Relaxed structures from a DFT study of CH3NH adsorbed on Si-terminated NiSi2(111)

They can include metastable forms and reference structures, such as a clean host or a free molecule. Learned potentials proposed many of the starting structures, and made any amorphous part.

A slab (CH4NNi36Si72), relaxed in rev-vdW-DF2 with the first 54 atoms held:
114
Lattice="11.5344 0 0 -5.7672 9.9891 0 0 0 27.5" pbc="T T F"
Si 0 2.22 6
Si 3.845 2.22 6
Si 7.69 2.22 6
Si -1.922 5.55 6
Si 1.922 5.55 6
Si 5.767 5.55 6
Si -3.845 8.879 6
Si 0 8.879 6
Si 3.845 8.879 6
Ni 1.922 1.11 6.785
Ni 5.767 1.11 6.785
Ni 9.612 1.11 6.785
Ni 0 4.44 6.785
Ni 3.845 4.44 6.785
Ni 7.69 4.44 6.785
Ni -1.922 7.769 6.785
Ni 1.922 7.769 6.785
Ni 5.767 7.769 6.785
Si 0 0 7.57
Si 3.845 0 7.57
Si 7.69 0 7.57
Si -1.922 3.33 7.57
Si 1.922 3.33 7.57
Si 5.767 3.33 7.57
Si -3.845 6.659 7.57
Si 0 6.659 7.57
Si 3.845 6.659 7.57
Si 1.922 1.11 9.139
Si 5.767 1.11 9.139
Si 9.612 1.11 9.139
Si 0 4.44 9.139
Si 3.845 4.44 9.139
Si 7.69 4.44 9.139
Si -1.922 7.769 9.139
Si 1.922 7.769 9.139
Si 5.767 7.769 9.139
Ni 0 0 9.924
Ni 3.845 0 9.924
Ni 7.69 0 9.924
Ni -1.922 3.33 9.924
Ni 1.922 3.33 9.924
Ni 5.767 3.33 9.924
Ni -3.845 6.659 9.924
Ni 0 6.659 9.924
Ni 3.845 6.659 9.924
Si 0 2.22 10.709
Si 3.845 2.22 10.709
Si 7.69 2.22 10.709
Si -1.922 5.55 10.709
Si 1.922 5.55 10.709
Si 5.767 5.55 10.709
Si -3.845 8.879 10.709
Si 0 8.879 10.709
Si 3.845 8.879 10.709
Si -1.89 3.311 12.278
Si 1.955 3.308 12.272
Si 5.799 3.308 12.272
Si -3.811 6.641 12.274
Si 0.032 6.639 12.274
Si 3.878 6.638 12.265
Si -5.734 9.969 12.272
Si -1.889 9.969 12.278
Si 1.955 9.969 12.273
Ni 0.037 2.197 13.06
Ni 3.88 2.202 13.064
Ni 7.723 2.196 13.061
Ni -1.887 5.53 13.065
Ni 1.962 5.53 13.059
Ni 5.8 5.529 13.058
Ni -3.812 8.858 13.063
Ni 0.039 8.856 13.063
Ni 3.88 8.851 13.058
Si 9.65 1.086 13.834
Si 0.037 4.416 13.838
Si 7.729 4.416 13.839
Si 1.96 1.088 13.853
Si 5.803 1.086 13.855
Si 3.883 4.419 13.855
Si -1.885 7.748 13.855
Si 1.961 7.746 13.856
Si 5.804 7.745 13.854
Si 3.901 2.195 15.447
Si 1.976 5.519 15.437
Si 5.824 5.519 15.436
Si -3.795 8.843 15.446
Si 0.062 8.841 15.449
Si 3.901 8.848 15.434
Si 0.061 2.184 15.457
Si 7.736 2.183 15.457
Si -1.866 5.521 15.469
Ni 9.668 1.069 16.12
Ni 0.059 4.41 16.117
Ni 7.742 4.411 16.121
Ni 1.986 1.074 16.159
Ni 5.816 1.073 16.162
Ni 3.901 4.411 16.165
Ni -1.866 7.744 16.159
Ni 1.983 7.738 16.167
Ni 5.819 7.737 16.165
Si -1.877 3.264 16.937
Si 1.966 3.305 16.889
Si 5.834 3.303 16.893
Si -3.79 6.614 16.891
Si 0.056 6.61 16.899
Si 3.901 6.628 16.862
Si -5.723 9.967 16.894
Si -1.868 9.956 16.867
Si 1.989 9.969 16.895
N 9.651 3.246 18.662
H 9.883 2.364 19.116
H -2.467 5.218 19.104
C -1.834 4.418 19.525
H -0.811 4.823 19.638
H -2.229 4.173 20.521

A slab (CH4NNi36Si72), relaxed in rev-vdW-DF2 with the first 54 atoms held:
114
Lattice="11.5344 0 0 -5.7672 9.9891 0 0 0 27.5" pbc="T T F"
Si 0 2.22 6
Si 3.845 2.22 6
Si 7.69 2.22 6
Si -1.922 5.55 6
Si 1.922 5.55 6
Si 5.767 5.55 6
Si -3.845 8.879 6
Si 0 8.879 6
Si 3.845 8.879 6
Ni 1.922 1.11 6.785
Ni 5.767 1.11 6.785
Ni 9.612 1.11 6.785
Ni 0 4.44 6.785
Ni 3.845 4.44 6.785
Ni 7.69 4.44 6.785
Ni -1.922 7.769 6.785
Ni 1.922 7.769 6.785
Ni 5.767 7.769 6.785
Si 0 0 7.57
Si 3.845 0 7.57
Si 7.69 0 7.57
Si -1.922 3.33 7.57
Si 1.922 3.33 7.57
Si 5.767 3.33 7.57
Si -3.845 6.659 7.57
Si 0 6.659 7.57
Si 3.845 6.659 7.57
Si 1.922 1.11 9.139
Si 5.767 1.11 9.139
Si 9.612 1.11 9.139
Si 0 4.44 9.139
Si 3.845 4.44 9.139
Si 7.69 4.44 9.139
Si -1.922 7.769 9.139
Si 1.922 7.769 9.139
Si 5.767 7.769 9.139
Ni 0 0 9.924
Ni 3.845 0 9.924
Ni 7.69 0 9.924
Ni -1.922 3.33 9.924
Ni 1.922 3.33 9.924
Ni 5.767 3.33 9.924
Ni -3.845 6.659 9.924
Ni 0 6.659 9.924
Ni 3.845 6.659 9.924
Si 0 2.22 10.709
Si 3.845 2.22 10.709
Si 7.69 2.22 10.709
Si -1.922 5.55 10.709
Si 1.922 5.55 10.709
Si 5.767 5.55 10.709
Si -3.845 8.879 10.709
Si 0 8.879 10.709
Si 3.845 8.879 10.709
Si -1.889 3.311 12.277
Si 1.955 3.311 12.273
Si 5.801 3.312 12.273
Si -3.812 6.639 12.273
Si 0.033 6.639 12.272
Si 3.879 6.64 12.278
Si -5.734 9.971 12.273
Si -1.889 9.97 12.265
Si 1.956 9.972 12.272
Ni 0.039 2.198 13.064
Ni 3.881 2.194 13.059
Ni 7.723 2.198 13.064
Ni -1.886 5.532 13.063
Ni 1.956 5.528 13.062
Ni 5.805 5.528 13.063
Ni -3.805 8.861 13.059
Ni 0.031 8.861 13.057
Ni 3.88 8.862 13.061
Si 3.884 4.419 13.838
Si 1.96 7.748 13.834
Si 5.804 7.746 13.839
Si 1.962 1.087 13.855
Si 5.804 1.087 13.856
Si 9.65 1.09 13.855
Si 0.038 4.417 13.855
Si 7.728 4.417 13.853
Si -1.884 7.749 13.854
Si 0.064 2.184 15.448
Si 3.904 2.188 15.437
Si 7.739 2.184 15.448
Si -1.864 5.524 15.446
Si -3.789 8.844 15.436
Si 0.056 8.848 15.434
Si 1.975 5.514 15.459
Si 5.829 5.513 15.466
Si 3.902 8.857 15.457
Ni 3.905 4.402 16.117
Ni 1.97 7.743 16.12
Ni 5.828 7.736 16.122
Ni 1.983 1.074 16.165
Ni 5.823 1.074 16.167
Ni 9.67 1.086 16.163
Ni 0.052 4.403 16.161
Ni 7.755 4.402 16.157
Ni -1.863 7.74 16.165
Si -1.866 3.299 16.868
Si 1.992 3.304 16.891
Si 5.81 3.305 16.898
Si -3.8 6.634 16.892
Si 0.07 6.632 16.894
Si 3.88 6.654 16.938
Si -5.713 9.942 16.892
Si 1.982 9.943 16.896
Si -1.865 9.956 16.863
N 3.847 6.667 18.662
H 5.847 6.203 19.118
H 2.956 6.886 19.106
C 4.837 6.047 19.532
H 4.684 4.958 19.645
H 4.811 6.512 20.528

A slab (CH4NNi36Si72), relaxed in rev-vdW-DF2 with the first 54 atoms held:
114
Lattice="11.5344 0 0 -5.7672 9.9891 0 0 0 27.5" pbc="T T F"
Si 0 2.22 6
Si 3.845 2.22 6
Si 7.69 2.22 6
Si -1.922 5.55 6
Si 1.922 5.55 6
Si 5.767 5.55 6
Si -3.845 8.879 6
Si 0 8.879 6
Si 3.845 8.879 6
Ni 1.922 1.11 6.785
Ni 5.767 1.11 6.785
Ni 9.612 1.11 6.785
Ni 0 4.44 6.785
Ni 3.845 4.44 6.785
Ni 7.69 4.44 6.785
Ni -1.922 7.769 6.785
Ni 1.922 7.769 6.785
Ni 5.767 7.769 6.785
Si 0 0 7.57
Si 3.845 0 7.57
Si 7.69 0 7.57
Si -1.922 3.33 7.57
Si 1.922 3.33 7.57
Si 5.767 3.33 7.57
Si -3.845 6.659 7.57
Si 0 6.659 7.57
Si 3.845 6.659 7.57
Si 1.922 1.11 9.139
Si 5.767 1.11 9.139
Si 9.612 1.11 9.139
Si 0 4.44 9.139
Si 3.845 4.44 9.139
Si 7.69 4.44 9.139
Si -1.922 7.769 9.139
Si 1.922 7.769 9.139
Si 5.767 7.769 9.139
Ni 0 0 9.924
Ni 3.845 0 9.924
Ni 7.69 0 9.924
Ni -1.922 3.33 9.924
Ni 1.922 3.33 9.924
Ni 5.767 3.33 9.924
Ni -3.845 6.659 9.924
Ni 0 6.659 9.924
Ni 3.845 6.659 9.924
Si 0 2.22 10.709
Si 3.845 2.22 10.709
Si 7.69 2.22 10.709
Si -1.922 5.55 10.709
Si 1.922 5.55 10.709
Si 5.767 5.55 10.709
Si -3.845 8.879 10.709
Si 0 8.879 10.709
Si 3.845 8.879 10.709
Si -1.889 3.309 12.274
Si 1.955 3.311 12.278
Si 5.801 3.311 12.272
Si -3.81 6.641 12.265
Si 0.035 6.643 12.273
Si 3.879 6.641 12.273
Si -5.734 9.972 12.274
Si -1.887 9.971 12.272
Si 1.956 9.97 12.278
Ni 0.034 2.199 13.065
Ni 3.883 2.2 13.06
Ni 7.724 2.202 13.063
Ni -1.888 5.531 13.058
Ni 1.959 5.533 13.061
Ni 5.81 5.533 13.058
Ni -3.808 8.855 13.059
Ni 0.033 8.858 13.064
Ni 3.884 8.857 13.063
Si 1.962 1.09 13.838
Si 0.041 4.417 13.839
Si 3.885 4.419 13.834
Si 5.805 1.088 13.853
Si 9.649 1.088 13.855
Si 7.729 4.42 13.854
Si -1.885 7.746 13.855
Si 1.961 7.75 13.855
Si 5.807 7.748 13.857
Si 7.746 2.195 15.446
Si -1.867 5.516 15.436
Si 5.822 5.517 15.434
Si -3.791 8.848 15.437
Si 0.05 8.844 15.447
Si 3.909 8.845 15.449
Si 0.053 2.185 15.469
Si 3.907 2.185 15.457
Si 1.978 5.528 15.457
Ni 1.978 1.074 16.117
Ni 0.051 4.409 16.121
Ni 3.908 4.412 16.12
Ni 5.83 1.073 16.159
Ni 9.662 1.074 16.16
Ni 7.743 4.411 16.164
Ni -1.869 7.735 16.165
Ni 1.979 7.746 16.162
Ni 5.825 7.733 16.168
Si -1.856 3.305 16.891
Si 2.002 3.323 16.938
Si 5.808 3.303 16.894
Si -3.79 6.627 16.862
Si 0.057 6.615 16.893
Si 3.896 6.612 16.895
Si -5.696 9.966 16.899
Si -1.879 9.964 16.889
Si 1.978 9.959 16.867
N 2.013 3.338 18.662
H 0.012 2.868 19.107
H 2.895 3.573 19.116
C 1.02 2.713 19.525
H 1.175 1.623 19.634
H 1.04 3.173 20.523
